Relaxed structures: Lu3Al on amorphous Al2O3

The learned potential PET-MAD made the oxide and the electrode by melting and quenching. DFT then relaxed the atoms toward forces of 0.1 eV/Å.

A periodic stack of oxide and electrode (Al70Lu34O87), relaxed in r2SCAN:
191
Lattice="10.5 0 0 0 10.5 0 0 0 26.5373" pbc="T T T"
Al 2.847 6.022 0.073
O 6.198 3.454 0.246
Al 0.411 0.7 0.431
O 3.487 4.258 0.421
O 9.018 4.807 0.392
O 6.278 5.921 0.398
Al 5.778 1.809 0.61
O 1.787 10.055 0.649
O 4.019 1.479 0.65
O 1.091 5.92 0.841
Al 3.576 10.232 0.79
Al 2.8 2.743 0.947
Al 0.987 7.808 0.878
Al 7.323 4.641 1.018
Al 5.726 7.559 1.051
O 9.747 8.123 1.056
O 4.026 6.82 1.318
O 4.994 9.511 1.57
Al 10.142 5.358 1.685
O 10.275 1.261 1.987
O 6.294 1.448 2.231
O 8.031 9.798 2.308
O 1.884 7.829 2.397
O 6.705 7.594 2.5
O 2.314 2.455 2.638
O 7.541 4.081 2.637
Al 6.316 10.178 2.665
O 9.088 6.292 2.792
O 0.217 4.183 2.889
Al 8.615 8.105 2.893
Al 3.275 6.699 2.969
Al 0.549 2.45 3.11
Al 9.251 0.332 3.295
O 2.835 5.029 3.428
Al 6.881 2.654 3.574
O 10.079 9.188 3.553
Al 1.094 8.426 3.848
Al 3.222 3.307 3.99
O 5.139 3.097 4.11
Al 8.301 5.085 4.073
O 7.878 1.181 4.19
Al 6.198 7.546 4.203
O 4.334 7.359 4.276
O 5.801 9.613 4.253
O 10.276 1.591 4.444
Al 1.121 5.145 4.361
O 2.358 9.394 4.533
O 7.935 8.079 4.622
O 1.631 6.915 4.713
O 6.785 5.863 4.82
O 7.869 3.499 4.977
O 9.892 5.352 5.056
O 3.431 1.77 5.204
O 1.746 3.615 5.151
Al 8.868 2.101 5.545
Al 2.785 0.192 5.586
Al 3.055 7.913 5.571
Al 4.96 2.561 5.814
Al 5.689 10.142 5.895
Al 8.339 8.124 6.345
O 4.015 9.534 6.404
Al 6.575 5.294 6.519
O 1.369 0.608 6.569
O 5.625 1.209 6.672
Al 1.303 2.56 6.654
O 10.092 3.153 6.718
O 5.269 4.02 6.719
Al 9.819 4.953 6.749
O 6.751 9.104 6.836
Al 0.113 9.651 6.936
O 3.524 6.82 6.953
O 1.566 8.475 6.955
O 8.343 1.349 7.095
O 8.154 4.779 7.414
O 0.624 5.727 7.656
Lu 5.228 7.909 7.938
Al 1.984 6.932 7.958
Lu 8.113 10.146 8.337
Lu 4.319 4.805 8.513
Lu 8.594 2.848 8.635
Lu 2.422 9.876 8.578
Lu 5.279 1.382 8.943
Al 2.41 2.399 9.053
Lu 7.623 6.105 9.185
Lu 0.879 4.796 9.693
Lu 10.254 8.097 9.788
Al 0.05 0.726 9.998
Al 5.333 9.407 10.541
Al 6.344 3.548 10.594
Lu 2.979 7.401 10.835
Lu 2.76 0.678 11.253
Lu 3.47 3.873 11.63
Lu 8.063 0.43 11.79
Lu 8.721 4.659 11.812
Lu 5.875 6.53 11.805
Al 5.324 1.428 12.081
Al 8.591 7.682 12.274
Lu 0.583 9.395 12.453
Lu 0.442 2.438 12.712
Lu 0.831 6.009 12.703
Lu 3.931 9.278 13.422
Lu 6.346 3.538 13.862
Lu 3.768 5.887 14.234
Lu 3.46 1.966 14.473
Al 6.239 0.544 14.616
Lu 6.23 7.793 14.834
Lu 8.986 9.246 14.769
Lu 8.839 5.933 14.857
Al 1.09 0.319 15.133
Lu 1.402 7.796 15.269
Lu 8.883 1.937 15.429
Lu 1.192 4.39 15.486
Al 6.438 5.039 16.341
Al 3.927 4.014 16.535
Lu 4.189 9.479 16.895
Al 7.182 10.112 16.884
Lu 5.859 2.135 17.485
Al 10.395 6.523 17.52
Lu 2.125 1.75 17.622
Lu 7.547 7.358 17.724
Lu 10.368 9.577 17.734
Lu 2.728 6.2 18.066
Al 5.55 4.816 18.661
O 3.548 8.247 18.713
O 1.689 10.363 18.87
O 0.82 2.381 19.412
O 5.985 3.272 19.512
O 6.561 7.571 19.669
O 2.157 5.033 19.778
Al 4.83 7.652 19.826
O 9.776 10.166 19.763
O 4.555 5.841 19.869
Al 0.207 6.542 20.131
Al 2.483 9.205 20.072
Al 0.584 0.818 20.212
Al 1.107 3.774 20.436
O 9.235 7.37 20.847
O 1.624 7.689 20.799
Al 3.532 4.727 20.96
O 4.146 8.838 21.013
Al 9.269 9.143 21.043
Al 6.184 2.919 21.211
Al 7.457 7.358 21.161
O 1.748 10.453 21.339
O 6.955 1.292 21.422
O 2.456 3.246 21.433
O 0.14 5.006 21.401
O 7.582 9.101 21.586
O 10.125 1.5 21.782
O 4.818 3.806 21.967
O 7.634 3.512 22.197
O 6.783 6.245 22.216
Al 8.489 1.944 22.261
O 3.263 5.807 22.404
Al 2.268 7.255 22.421
O 4.193 0.884 22.487
O 10.09 9.451 22.517
Al 6.925 10.395 22.524
Al 4.203 9.667 22.581
Al 3.179 2.251 22.682
Al 0.77 0.292 22.836
Al 10.475 5.355 23.14
Al 7.245 4.949 23.218
O 0.73 6.957 23.325
O 3.096 8.518 23.372
O 8.091 0.739 23.572
O 1.651 1.647 23.559
Al 4.237 4.853 23.621
O 5.75 9.583 23.561
O 8.866 5.207 23.927
Al 10.36 8.44 23.915
O 3.301 3.381 24.117
O 5.903 4.614 24.327
O 1.046 9.72 24.409
O 0.589 4.29 24.507
Al 1.694 2.923 24.75
O 9.053 8.107 24.9
Al 2.526 8.977 25.007
O 8.911 2.646 25.238
O 3.922 5.833 25.159
Al 8.229 1.11 25.292
Al 9.451 4.237 25.312
Al 5.783 9.696 25.354
O 4.023 9.676 25.662
O 6.53 0.777 25.866
Al 5.175 4.798 26.034
O 2.063 7.637 26.004
O 9.34 0.063 26.214
O 6.764 8.588 26.342
O 1.409 2.234 26.399
Al 8.637 8.818 26.402

A periodic stack of oxide and electrode (Al70Lu34O87), relaxed in r2SCAN:
191
Lattice="10.5 0 0 0 10.5 0 0 0 26.7601" pbc="T T T"
O 4.891 2.167 0.109
O 4.179 5.099 0.088
O 10.365 7.072 0.212
O 6.089 10.097 0.287
O 6.996 4.005 0.397
Al 5.981 8.391 0.49
Al 5.327 3.857 0.624
O 0.673 1.273 0.658
Al 0.902 3.059 0.651
O 7.68 7.888 0.905
Al 2.637 5.048 0.979
Al 5.953 1.049 1.146
O 9.854 3.545 1.114
O 0.657 9.251 1.274
Al 8.21 3.357 1.425
O 4.557 8.015 1.401
O 2.468 3.355 1.61
O 7.583 1.639 1.79
Al 0.485 7.553 1.942
O 1.9 6.329 1.95
Al 0.943 0.283 2.117
O 5.076 3.817 2.439
O 4.882 1.142 2.574
Al 3.589 2.495 2.719
O 9.434 6.791 2.669
Al 7.813 7.617 2.748
O 2.472 0.742 2.811
O 6.301 6.532 2.785
Al 8.294 0.578 3.034
O 8.105 4.319 2.964
Al 4.716 7.376 2.987
O 7.698 9.411 3.097
O 10.063 0.384 3.214
Al 6.381 4.808 3.252
Al 3.914 10.414 3.438
Al 9.575 5.222 3.545
O 0.768 4.698 3.619
Al 1.928 6.135 3.783
O 1.05 7.721 3.846
O 3.759 6.168 3.907
O 4.441 8.816 3.983
O 3.043 2.969 4.421
O 7.895 0.859 4.744
O 7.675 7.579 4.692
O 0.007 2.351 4.787
Al 1.333 3.585 4.917
Al 7.753 9.334 4.949
Al 10.348 0.581 5.037
O 6.554 4.955 4.978
O 4.104 0.431 5.093
O 9.474 5.635 5.33
Al 0.543 8.521 5.355
O 1.392 10.113 5.432
Al 4.008 2.051 5.649
O 2.051 5.532 5.574
O 9.487 9.454 5.551
Al 3.818 5.958 5.735
Al 7.796 6.146 5.651
Al 4.628 9.219 5.849
O 6.358 9.77 5.994
O 5.664 2.401 6.197
Al 6.963 1.014 6.353
Al 9.566 2.639 6.413
O 4.529 7.442 6.35
O 0.539 3.84 6.58
Al 6.393 4.161 6.596
Al 0.412 5.674 6.693
O 8.044 3.442 6.772
O 4.591 4.78 6.827
O 0.706 7.49 6.755
Al 2.104 0.207 7.038
O 2.922 2 7.023
O 7.154 5.912 7.229
O 3.586 9.726 7.265
Lu 9.638 0.045 8.071
Lu 5.507 6.657 8.24
Lu 1.167 2.605 8.315
Lu 4.273 3.252 8.478
Lu 7.781 2.551 8.868
Lu 1.117 7.672 8.907
Lu 4.155 9.834 9.319
Al 7.074 10.126 9.688
Al 1.335 10.403 10.082
Lu 8.983 5.732 10.291
Al 5.625 1.7 10.625
Al 10.12 1.997 10.639
Al 3.524 7.065 10.593
Al 2.944 1.842 10.722
Lu 1.86 4.631 10.67
Lu 5.586 4.793 11.195
Lu 6.249 7.875 11.383
Lu 9.406 9.516 11.43
Al 0.774 7.146 11.899
Lu 8.089 3.049 12.55
Lu 3.16 9.507 12.51
Lu 6.597 10.479 12.929
Al 0.264 4.799 13.109
Lu 1.208 1.837 13.16
Lu 4.422 2.564 13.174
Lu 3.131 5.968 13.481
Lu 8.475 6.693 13.679
Al 9.208 0.746 14.231
Lu 0.39 8.87 14.326
Lu 5.943 4.793 14.787
Lu 5.602 8.004 14.9
Al 3.832 0.532 15.247
Lu 6.741 1.745 15.48
Lu 9.656 3.462 15.497
Lu 0.935 6.239 15.88
Al 2.887 8.651 15.924
Lu 2.885 3.51 15.99
Al 8.264 9.351 15.999
Lu 0.896 0.675 16.394
Lu 7.882 5.905 17.023
Lu 4.258 6.448 17.54
Lu 5.674 9.797 17.521
Lu 8.593 1.326 18.107
Lu 5.609 3.047 18.138
Lu 10.188 8.234 18.166
Lu 0.309 4.198 18.503
Al 7.99 4.251 19.455
O 3.837 7.36 19.539
O 9.21 2.821 19.745
O 5.525 9.804 19.701
O 1.096 7.821 19.84
Al 2.293 6.476 19.907
O 5.712 2.233 20.156
O 1.458 4.91 20.208
O 8.818 8.189 20.418
Al 9.104 6.453 20.531
Al 4.296 8.805 20.47
Al 6.287 0.627 20.621
O 1.136 2.192 20.613
O 2.867 10.008 20.618
O 8.066 0.561 20.739
Al 1.286 9.213 20.837
O 10.493 10.419 20.779
Al 9.943 1.709 20.939
O 7.86 5.255 21.011
Al 2.478 1.139 21.225
O 3.415 2.643 21.173
Al 1.935 3.647 21.265
Al 8.955 9.642 21.324
Al 5.066 3.167 21.567
O 5.123 4.934 21.639
O 2.658 6.43 21.843
O 10.005 6.385 22.125
O 4.711 8.245 22.102
O 5.63 0.379 22.268
O 6.834 3.039 22.399
Al 6.859 4.924 22.408
Al 4.421 6.397 22.52
O 1.151 8.629 22.494
O 9.876 2.282 22.648
Al 1.155 6.873 22.671
O 1.786 0.729 22.826
O 1.788 3.654 23.047
O 9.286 9.794 23.1
Al 8.347 2.779 23.333
O 6.247 6.369 23.252
O 4.67 2.925 23.423
Al 5.054 9.47 23.517
Al 5.832 1.584 23.608
Al 0.586 9.969 23.588
O 8.378 4.54 23.663
Al 1.133 2.094 23.814
Al 9.405 5.952 23.762
Al 3.286 3.792 24.074
O 3.818 5.518 24.14
O 6.783 9.112 24.12
O 7.561 1.402 24.239
O 0.607 6.198 24.27
O 4.776 0.502 24.55
Al 6.832 7.385 24.505
Al 8.195 10.211 24.473
O 4.009 8.376 24.561
O 0.217 0.927 24.783
O 8.532 7.077 24.88
O 2.589 2.465 25.101
O 1.056 9.085 25.083
Al 4.179 6.52 25.603
Al 2.714 8.84 25.654
Al 3.736 1.214 25.79
O 5.821 7.157 25.91
O 9.114 9.67 25.937
Al 1.028 6.272 25.958
O 2.574 7.104 26.178
Al 0.414 10.364 26.273
Al 8.95 7.954 26.449
O 2.8 10.397 26.415
O 1.401 4.636 26.508

A periodic stack of oxide and electrode (Al70Lu34O87), relaxed in r2SCAN:
191
Lattice="10.5 0 0 0 10.5 0 0 0 27.6364" pbc="T T T"
O 2.1 1.207 0.006
O 4.833 2.66 0.143
Al 1.817 8.122 0.095
O 8.262 9.579 0.155
Al 3.959 1.128 0.261
Al 9.618 5.123 0.417
O 5.914 7.43 0.423
O 9.081 3.414 0.602
Al 2.349 5.459 0.581
O 5.326 10.352 0.649
Al 6.411 3.107 0.749
Al 4.677 8.704 0.765
Al 10.077 9.541 0.847
O 8.43 6.205 0.914
O 7.391 1.671 1.005
O 10.174 0.745 1.107
Al 7.04 10.466 1.058
O 0.679 5.046 1.19
O 2.671 7.04 1.42
O 1.421 9.384 1.399
Al 6.867 6.297 1.526
Al 1.495 0.813 1.715
O 6.009 4.664 1.692
Al 9.189 2.033 1.798
O 3.324 1.26 2.144
O 2.869 4.473 2.166
O 9.746 8.522 2.21
O 4.344 8.803 2.538
O 0.617 2.478 2.583
Al 1.161 4.171 2.711
Al 4.512 4.659 2.744
O 7.112 9.646 2.71
Al 3.248 7.469 2.99
O 7.199 7.02 3.168
Al 8.357 8.41 3.247
O 8.445 1.734 3.323
O 4.551 6.307 3.41
Al 0.599 8.964 3.378
O 1.088 0.156 3.512
Al 5.52 9.612 3.593
Al 3.951 1.878 3.687
O 5.435 0.826 4.021
O 4.818 3.474 4.001
O 1.923 7.874 4.089
Al 0.816 1.724 4.285
O 0.561 4.531 4.289
Al 5.936 6.82 4.421
Al 7.246 1.289 4.46
O 9.614 8.592 4.532
O 2.498 2.402 4.676
O 5.674 8.483 4.956
O 6.996 2.686 5.49
O 6.242 5.554 5.546
O 10.215 1.603 5.573
O 7.723 0.005 5.663
Al 5.659 3.84 5.685
O 2.869 5.598 5.659
Al 2 7.094 5.787
Al 2.665 3.863 5.862
Al 0.036 4.858 5.927
O 0.294 6.641 6.146
Al 9.639 7.98 6.172
Al 9.257 0.518 6.476
O 8.889 4.667 6.548
O 8.011 7.455 6.555
O 4.216 3.338 6.675
Al 8.02 3.145 6.883
O 1.161 3.767 6.857
Lu 6.533 9.106 6.935
O 2.309 8.358 6.995
O 10.158 9.51 7.035
Al 7.406 5.811 7.083
O 6.645 4.122 7.467
O 1.866 1.033 7.641
O 8.592 1.695 7.665
Al 1.39 9.763 7.784
Lu 3.995 1.397 7.957
Al 1.141 2.647 8.343
Lu 5.008 4.514 8.793
Lu 3.156 7.811 9.033
Al 5.366 9.784 9.638
Lu 8.08 1.124 9.672
Al 6.17 7.101 9.767
Lu 9.791 8.7 9.756
Al 2.904 3.1 10.281
Lu 0.915 5.333 10.464
Lu 2.19 0.14 10.613
Al 0.06 2.452 11.001
Lu 7.776 4.521 11.008
Lu 5.303 1.907 11.258
Al 1.328 7.983 11.813
Lu 4.605 5.186 11.863
Al 9.31 6.995 12.055
Lu 4.153 8.382 12.139
Lu 7.2 9.21 12.084
Al 8.01 1.673 12.709
Lu 10.266 10.394 12.851
Lu 2.272 2.656 13.133
Lu 9.907 4.402 13.345
Al 2.129 5.939 13.365
Al 6.891 3.647 13.832
Lu 5.154 1.162 14.336
Lu 7.372 6.444 14.418
Lu 2.505 9.756 14.52
Al 5.433 8.581 14.72
Lu 10.494 7.575 14.847
Lu 4.388 4.411 15.048
Lu 7.834 10.047 15.361
Lu 9.428 2.276 15.58
Lu 3.35 7.068 15.928
Lu 1.18 4.785 16.125
Lu 2.623 1.918 16.407
Al 0.166 10.28 16.587
Lu 6.372 2.775 16.885
Lu 4.684 9.994 17.325
Al 8.895 8.175 17.38
Lu 8.911 5.237 17.465
Lu 6.114 6.972 17.463
Lu 1.411 8.073 18.105
Lu 8.466 0.411 18.493
Lu 3.459 4.449 18.576
Lu 1.444 1.092 19.298
Al 0.493 4.181 19.324
O 9.647 5.369 19.588
Al 9.48 7.144 19.724
O 1.959 4.941 20.081
O 0.631 7.877 20.132
O 0.253 2.611 20.261
O 4.417 3.846 20.55
O 9.206 0.319 20.684
O 2.46 0.865 21.193
Al 3.475 2.435 21.198
O 8.591 7.843 21.222
O 6.809 5.628 21.325
Al 9.578 1.937 21.397
O 8.463 3.16 21.717
Al 5.291 4.832 21.675
Al 2.541 5.194 21.682
Al 1.351 8.051 21.697
Al 9.12 9.456 21.824
O 3.004 8.684 21.934
O 4.075 6.035 22.159
Al 7.34 7.062 22.209
Al 3.556 10.433 22.218
O 4.51 1.534 22.396
Al 7.701 4.448 22.422
O 1.431 6.404 22.398
O 2.654 3.559 22.458
O 0.204 9.047 22.662
O 6.099 3.783 22.921
O 5.984 7.968 22.866
Al 4.177 7.698 22.971
O 9.867 1.427 23.132
O 7.915 9.797 23.075
O 8.109 5.904 23.438
O 4.428 9.788 23.629
Al 5.538 2.253 23.678
O 10.41 4.4 23.897
Al 6.24 9.601 23.851
Al 0.948 5.795 23.978
Al 8.508 0.72 24.212
Al 2.813 3.442 24.232
O 6.677 1.003 24.254
Al 10.42 2.701 24.273
Al 0.347 8.99 24.47
O 2.454 5.121 24.59
O 10.46 7.145 24.625
O 3.492 7.612 24.631
O 1.593 2.278 24.873
O 4.441 3.114 24.868
Al 8.982 6.133 24.971
O 1.782 9.82 25.086
O 9.388 9.85 25.12
O 9.044 2.208 25.341
Al 3.869 9.313 25.41
O 5.78 8.866 25.505
O 5.218 5.873 25.782
Al 3.335 6.171 25.766
O 7.957 7.333 25.84
Al 2.136 0.874 25.907
O 3.871 0.55 26.048
Al 6.189 7.283 26.214
O 9.308 4.946 26.258
Al 4.96 4.011 26.394
Al 8.886 8.732 26.406
Al 8.482 3.367 26.521
O 6.778 3.738 26.722
O 1.886 6.593 26.79
O 3.476 4.761 27.045
O 0.032 8.516 27.094
O 3.456 8.693 27.14
